Relaxed structures: P63/mmc Ti3Al(0001) on P6/mmm LaCu2(0001)

4 cells of Ti3Al(0001) on 7 of LaCu2(0001), with [2-1-10] along [5-4-10]; the film is strained by −1.3% and −1.3% in the plane and +0.7% along its normal. The learned potential PET-MAD placed the film on the substrate, for up to three pairs of terminations. DFT then relaxed up to 6 Å on each side of the interface, with the rest of the substrate held and the rest of the film rigid, and the same atoms of each slab alone.

The interface (20 Al, 42 Cu, 21 La and 60 Ti atoms), relaxed in r2SCAN+rVV10:
143
Lattice="-2.1417 11.1284 0 -8.5666 -7.4189 0 0 0 33.6" pbc="T T F"
La -6.423 -3.715 6.544
La -8.565 -0.006 6.544
La -4.281 -0.006 6.544
La -6.423 3.703 6.544
La -2.14 3.703 6.544
La -4.281 7.413 6.544
La -2.14 11.122 6.544
Cu -8.564 -4.95 8.18
Cu -8.562 -2.477 8.177
Cu -4.279 -2.477 8.177
Cu -6.423 -1.24 8.18
Cu -2.139 -1.24 8.18
Cu -6.421 1.233 8.177
Cu -2.138 1.233 8.177
Cu -8.564 2.469 8.18
Cu -4.281 2.469 8.18
Cu -8.562 4.942 8.177
Cu -4.279 4.942 8.177
Cu -6.423 6.179 8.18
Cu -2.139 6.179 8.18
Cu -2.138 8.652 8.177
La -6.432 -3.716 10.136
La -8.573 -0.006 10.136
La -4.29 -0.006 10.136
La -0.007 -0.006 10.136
La -6.432 3.703 10.136
La -2.148 3.703 10.136
La -4.29 7.413 10.136
Cu -8.584 -4.965 12.045
Cu -8.565 -2.501 12.05
Cu -4.29 -2.48 12.031
Cu -6.431 -1.25 12.03
Cu -2.156 -1.236 12.023
Cu -6.433 1.237 12.033
Cu -2.165 1.232 12.04
Cu -8.573 2.469 12.025
Cu -8.582 4.934 12.024
Cu -4.28 4.952 12.045
Cu -6.421 6.184 12.022
Cu -2.133 6.174 12.045
Cu -2.14 8.643 12.021
Cu -4.3 2.488 12.055
La -6.386 -3.759 13.918
La -8.523 0 13.921
La -4.337 -0.009 13.928
La -6.479 3.753 13.923
La -4.267 7.467 13.92
La -2.167 11.065 13.917
La -2.149 3.7 13.956
Cu -8.939 -5.386 15.749
Cu -4.29 -2.475 15.674
Cu -8.574 2.466 15.703
Cu -4.482 2.998 15.747
Cu -8.374 -3.014 15.767
Cu -6.529 -1.266 15.846
Cu -2.111 -1.134 15.835
Cu -6.333 1.257 15.832
Cu -2.712 1.337 15.784
Cu -8.65 5.026 15.824
Cu -3.924 5.379 15.776
Cu -6.351 6.101 15.842
Cu -1.59 6.065 15.757
Cu -2.187 8.54 15.822
Al -2.151 3.706 17.532
Ti -5.868 -2.841 17.77
Ti -3.815 -0.918 17.764
Ti -9.076 0.864 17.758
Ti -6.943 2.832 17.771
Ti -9.702 3.705 17.763
Ti -5.319 7.466 17.764
Ti -7.99 -4.679 17.863
Ti -8.557 -1.791 17.866
Al -6.429 -0.003 17.929
Ti -1.556 0.88 17.866
Ti -4.355 1.83 17.87
Ti -4.895 4.607 17.865
Al -7.506 5.562 17.925
Ti -2.671 6.549 17.867
Al -3.216 9.268 17.928
Al -8.562 -6.195 20.133
Ti -6.409 -4.328 20.134
Ti -9.161 -3.416 20.057
Al -4.288 -2.475 20.092
Ti -6.944 -1.547 20.123
Al -9.639 -0.608 20.133
Ti -2.156 -0.639 20.121
Ti -4.836 0.281 20.136
Ti -7.489 1.218 20.1
Ti -10.196 2.155 20.101
Ti -2.665 2.209 20.056
Al -5.376 3.086 20.134
Ti -8.034 4.036 20.103
Ti -3.188 4.9 20.055
Ti -5.909 5.887 20.122
Ti -3.768 7.747 20.135
Ti -8.048 -4.67 22.442
Ti -5.863 -2.776 22.442
Ti -8.597 -1.831 22.442
Ti -3.764 -0.961 22.442
Al -6.432 -0.002 22.442
Ti -9.118 0.894 22.442
Ti -1.58 0.934 22.442
Ti -4.314 1.878 22.442
Ti -6.934 2.788 22.442
Ti -9.668 3.733 22.442
Al -2.149 3.707 22.442
Ti -4.835 4.603 22.442
Al -7.503 5.562 22.442
Ti -2.651 6.498 22.442
Ti -5.385 7.442 22.442
Al -3.22 9.272 22.442
Al -8.573 -6.183 24.743
Al -4.29 -2.474 24.743
Al -9.644 -0.619 24.743
Al -5.361 3.09 24.743
Ti -6.414 -4.345 24.794
Ti -9.13 -3.407 24.796
Ti -6.958 -1.525 24.795
Ti -2.13 -0.636 24.794
Ti -4.847 0.302 24.796
Ti -7.484 1.219 24.794
Ti -10.201 2.157 24.796
Ti -2.675 2.184 24.795
Ti -8.029 4.039 24.795
Ti -3.201 4.929 24.794
Ti -5.918 5.867 24.796
Ti -3.745 7.749 24.795
Ti -8.075 -4.729 27.043
Ti -5.813 -2.77 27.038
Ti -8.639 -1.789 27.045
Ti -3.792 -1.02 27.043
Ti -9.146 0.835 27.043
Ti -1.53 0.939 27.038
Ti -4.356 1.921 27.045
Ti -6.884 2.794 27.038
Ti -9.71 3.776 27.045
Ti -4.862 4.544 27.043
Ti -2.6 6.503 27.038
Ti -5.427 7.485 27.045
Al -6.437 -0.005 27.143
Al -2.154 3.704 27.143
Al -7.508 5.559 27.143
Al -3.225 9.269 27.143

The strained slab of P63/mmc Ti3Al(0001) alone (20 Al and 60 Ti atoms), relaxed in r2SCAN+rVV10:
80
Lattice="-2.1417 11.1284 0 -8.5666 -7.4189 0 0 0 23.04" pbc="T T F"
Al -6.439 -0.007 6.828
Al -2.155 3.702 6.827
Al -7.509 5.557 6.828
Al -3.226 9.267 6.827
Ti -8.059 -4.689 6.924
Ti -5.861 -2.782 6.938
Ti -8.611 -1.828 6.935
Ti -3.778 -0.979 6.924
Ti -9.132 0.875 6.923
Ti -1.576 0.928 6.937
Ti -4.326 1.88 6.936
Ti -6.931 2.783 6.937
Ti -9.679 3.735 6.936
Ti -4.847 4.583 6.923
Ti -2.649 6.492 6.939
Ti -5.397 7.446 6.935
Al -8.579 -6.187 9.207
Ti -6.417 -4.355 9.165
Ti -9.143 -3.41 9.165
Al -4.296 -2.478 9.207
Ti -6.964 -1.525 9.167
Al -9.65 -0.623 9.207
Ti -2.134 -0.645 9.165
Ti -4.86 0.299 9.165
Ti -7.489 1.21 9.165
Ti -10.214 2.154 9.165
Ti -2.681 2.184 9.167
Al -5.367 3.086 9.207
Ti -8.034 4.04 9.167
Ti -3.205 4.919 9.165
Ti -5.93 5.863 9.165
Ti -3.752 7.749 9.167
Ti -8.053 -4.676 11.52
Ti -5.869 -2.781 11.52
Ti -8.603 -1.837 11.52
Ti -3.77 -0.966 11.52
Al -6.438 -0.007 11.519
Ti -9.124 0.889 11.52
Ti -1.586 0.928 11.52
Ti -4.32 1.873 11.52
Ti -6.94 2.783 11.52
Ti -9.674 3.728 11.52
Al -2.155 3.702 11.519
Ti -4.841 4.598 11.52
Al -7.509 5.557 11.519
Ti -2.657 6.493 11.52
Ti -5.391 7.437 11.52
Al -3.226 9.267 11.519
Al -8.579 -6.189 13.82
Al -4.296 -2.479 13.82
Al -9.65 -0.624 13.82
Al -5.366 3.085 13.82
Ti -6.42 -4.35 13.871
Ti -9.136 -3.412 13.873
Ti -6.964 -1.53 13.872
Ti -2.136 -0.641 13.871
Ti -4.853 0.297 13.873
Ti -7.49 1.214 13.871
Ti -10.207 2.152 13.873
Ti -2.68 2.179 13.872
Ti -8.034 4.034 13.872
Ti -3.207 4.924 13.871
Ti -5.924 5.861 13.873
Ti -3.751 7.744 13.872
Ti -8.081 -4.735 16.12
Ti -5.819 -2.775 16.116
Ti -8.645 -1.794 16.122
Ti -3.798 -1.025 16.12
Ti -9.152 0.83 16.12
Ti -1.535 0.934 16.116
Ti -4.362 1.916 16.122
Ti -6.89 2.789 16.116
Ti -9.716 3.77 16.122
Ti -4.868 4.539 16.12
Ti -2.606 6.498 16.116
Ti -5.433 7.48 16.122
Al -6.443 -0.01 16.22
Al -2.16 3.699 16.22
Al -7.514 5.554 16.22
Al -3.231 9.264 16.22

The interface (20 Al, 42 Cu, 21 La and 60 Ti atoms), relaxed in r2SCAN+rVV10:
143
Lattice="-2.1417 11.1284 0 -8.5666 -7.4189 0 0 0 34.56" pbc="T T F"
Cu -8.562 -4.938 6.598
Cu -8.561 -2.464 6.601
Cu -4.278 -2.464 6.601
Cu -6.42 -1.229 6.598
Cu -2.137 -1.228 6.598
Cu -6.419 1.245 6.601
Cu -2.136 1.245 6.601
Cu -8.562 2.481 6.598
Cu -4.278 2.481 6.598
Cu -8.561 4.955 6.601
Cu -4.278 4.955 6.601
Cu -6.42 6.19 6.598
Cu -2.137 6.19 6.598
Cu -2.136 8.664 6.601
La -8.561 -7.414 8.357
La -6.419 -3.704 8.357
La -8.56 0.005 8.357
La -4.277 0.005 8.357
La -6.419 3.714 8.357
La -2.136 3.714 8.357
La -4.277 7.424 8.357
Cu -8.568 -4.943 10.282
Cu -8.566 -2.47 10.28
Cu -4.282 -2.47 10.28
Cu -6.426 -1.233 10.282
Cu -2.143 -1.233 10.282
Cu -6.424 1.24 10.28
Cu -2.141 1.24 10.28
Cu -8.568 2.476 10.282
Cu -4.284 2.476 10.282
Cu -8.566 4.949 10.28
Cu -4.282 4.949 10.28
Cu -6.426 6.186 10.282
Cu -2.143 6.186 10.282
Cu -2.141 8.659 10.28
La -6.422 -3.69 12.198
La -8.555 -0.005 12.178
La -4.295 0.003 12.172
La -6.463 3.689 12.185
La -2.139 3.704 12.171
La -4.281 7.402 12.182
La -2.143 11.111 12.165
Cu -2.148 1.216 14.039
Cu -4.309 4.906 14.045
Cu -8.577 -4.96 14.064
Cu -8.538 -2.503 14.087
Cu -4.276 -2.507 14.091
Cu -2.143 -1.278 14.058
Cu -6.386 -1.246 14.132
Cu -6.425 1.237 14.134
Cu -8.597 2.467 14.116
Cu -4.29 2.45 14.066
Cu -8.596 4.942 14.07
Cu -2.143 6.125 14.063
Cu -6.442 6.154 14.054
Cu -2.166 8.613 14.082
La -8.572 -0.05 15.908
La -2.187 3.668 15.949
La -6.417 -3.769 16.031
La -4.176 -0.06 15.972
La -0.035 0.005 15.959
La -6.456 3.706 16.01
La -4.315 7.314 15.981
Al -4.231 3.349 18.642
Al -7.413 -5.926 18.654
Al -3.19 -2.196 18.657
Ti -5.904 -1.325 18.726
Ti -6.412 1.505 18.737
Ti -8.975 2.383 18.717
Ti -5.316 -4.054 18.829
Ti -7.993 -3.151 18.784
Ti -1.072 -0.357 18.848
Ti -1.522 2.337 18.782
Ti -2.105 5.292 18.773
Ti -4.725 6.153 18.819
Ti -2.631 7.973 18.776
Al -8.517 -0.371 18.892
Ti -3.671 0.597 18.884
Ti -6.91 4.255 18.878
Ti -8.493 -4.725 21.027
Ti -4.231 -1.021 21.029
Ti -4.778 1.854 21.032
Ti -10.088 3.677 21.028
Ti -2.652 3.653 21.02
Ti -5.27 4.568 21.039
Ti -8.01 5.508 21.042
Ti -5.832 7.392 21.04
Ti -3.744 9.208 21.035
Al -6.387 -2.829 21.068
Ti -9.058 -1.895 21.084
Ti -6.908 -0.059 21.075
Ti -9.582 0.876 21.084
Al -2.085 0.878 21.101
Al -7.45 2.71 21.073
Al -3.155 6.447 21.078
Al -7.445 -5.926 23.39
Ti -5.326 -4.046 23.39
Ti -7.947 -3.135 23.391
Al -3.161 -2.216 23.39
Ti -5.848 -1.321 23.39
Al -8.516 -0.362 23.39
Ti -1.043 -0.336 23.39
Ti -3.663 0.574 23.391
Ti -6.397 1.519 23.39
Ti -9.018 2.429 23.391
Ti -1.564 2.389 23.39
Al -4.232 3.348 23.39
Ti -6.918 4.244 23.39
Ti -2.114 5.228 23.39
Ti -4.734 6.138 23.391
Ti -2.635 7.953 23.39
Ti -8.497 -4.704 25.742
Al -6.373 -2.833 25.691
Ti -9.041 -1.884 25.743
Ti -4.214 -0.995 25.742
Ti -6.93 -0.057 25.744
Ti -9.568 0.86 25.742
Al -2.09 0.876 25.691
Ti -4.758 1.825 25.743
Al -7.444 2.731 25.691
Ti -10.112 3.68 25.743
Ti -2.647 3.652 25.744
Ti -5.285 4.569 25.742
Ti -8.001 5.507 25.744
Al -3.161 6.44 25.691
Ti -5.829 7.389 25.743
Ti -3.718 9.217 25.744
Ti -5.369 -4.003 27.993
Ti -7.896 -3.13 27.987
Ti -5.875 -1.379 27.991
Ti -1.085 -0.293 27.993
Ti -3.613 0.58 27.987
Ti -6.439 1.561 27.993
Ti -1.592 2.33 27.991
Ti -8.967 2.434 27.987
Ti -6.946 4.185 27.991
Ti -2.156 5.271 27.993
Ti -4.684 6.144 27.987
Ti -2.663 7.894 27.991
Al -7.45 -5.929 28.091
Al -3.167 -2.219 28.091
Al -8.521 -0.364 28.091
Al -4.238 3.345 28.091
